Relaxed surfaces of LaNb3O9 (P63/m)

Miller indices refer to the conventional cell with roughly a = 12.0 Å, c = 3.8 Å. A slab's termination, or an adsorbate's site, needn't be the most stable one. Unless it was free, the lattice is the bulk crystal's, which may come from another functional.

A (10-10) slab (6 La, 18 Nb and 54 O atoms), relaxed in r2SCAN with the first 32 atoms held:
78
Lattice="3.8419 0 0 0 11.6599 0 0 0 46.2087" pbc="T T F"
O 2.881 6.272 17.309
Nb 0.96 7.034 17.378
O 2.881 3.143 17.918
O 0.96 8.517 18.193
Nb 2.881 4.626 18.733
O 0.96 5.388 18.802
O 2.881 4.408 20.592
O 2.881 7.259 20.605
O 0.96 1.691 20.708
O 2.881 10.208 20.846
La 0.96 5.83 21.421
Nb 2.881 8.76 21.723
O 0.96 8.32 22.348
Nb 0.96 1.727 22.4
O 0.96 0.007 23.141
O 2.881 2.048 23.095
O 0.96 3.782 23.114
O 2.881 5.823 23.067
Nb 2.881 4.103 23.808
O 2.881 9.17 23.86
Nb 0.96 8.729 24.485
La 2.881 0 24.787
O 0.96 7.282 25.363
O 2.881 4.139 25.501
O 0.96 1.422 25.617
O 0.96 10.231 25.604
O 2.881 0.442 27.407
Nb 0.96 1.204 27.476
O 2.881 8.973 28.015
O 0.96 2.687 28.291
Nb 2.881 10.456 28.83
O 0.96 11.218 28.899
O 2.881 9.036 7.858
Nb 2.881 10.521 8.666
O 0.96 11.203 8.665
O 2.881 1.466 10.49
O 2.881 10.23 10.5
O 0.96 7.472 10.591
O 2.881 4.376 10.774
La 0.96 0.015 11.257
Nb 2.881 2.925 11.656
O 0.96 2.488 12.267
Nb 0.96 7.553 12.281
O 2.881 0.016 12.924
O 0.96 5.844 13.048
O 2.881 7.882 12.969
O 0.96 9.621 12.963
Nb 2.881 9.952 13.654
O 2.881 3.337 13.785
Nb 0.96 2.901 14.414
La 2.881 5.844 14.688
O 0.96 1.464 15.306
O 2.881 9.986 15.346
O 0.96 4.412 15.517
O 0.96 7.257 15.52
O 2.881 1.418 30.692
O 2.881 10.233 30.689
O 2.881 4.366 30.903
O 0.96 7.504 30.863
La 0.96 11.646 31.52
Nb 2.881 2.929 31.795
O 0.96 2.493 32.424
Nb 0.96 7.538 32.555
O 2.881 7.868 33.245
O 0.96 9.608 33.24
O 2.881 11.646 33.16
O 0.96 5.814 33.285
O 2.881 3.342 33.942
Nb 2.881 9.937 33.928
Nb 0.96 2.905 34.553
La 2.881 5.815 34.951
O 0.96 1.454 35.435
O 2.881 10.017 35.618
O 0.96 4.364 35.719
O 0.96 7.26 35.709
O 2.881 6.287 37.544
Nb 0.96 6.969 37.543
O 0.96 8.453 38.351
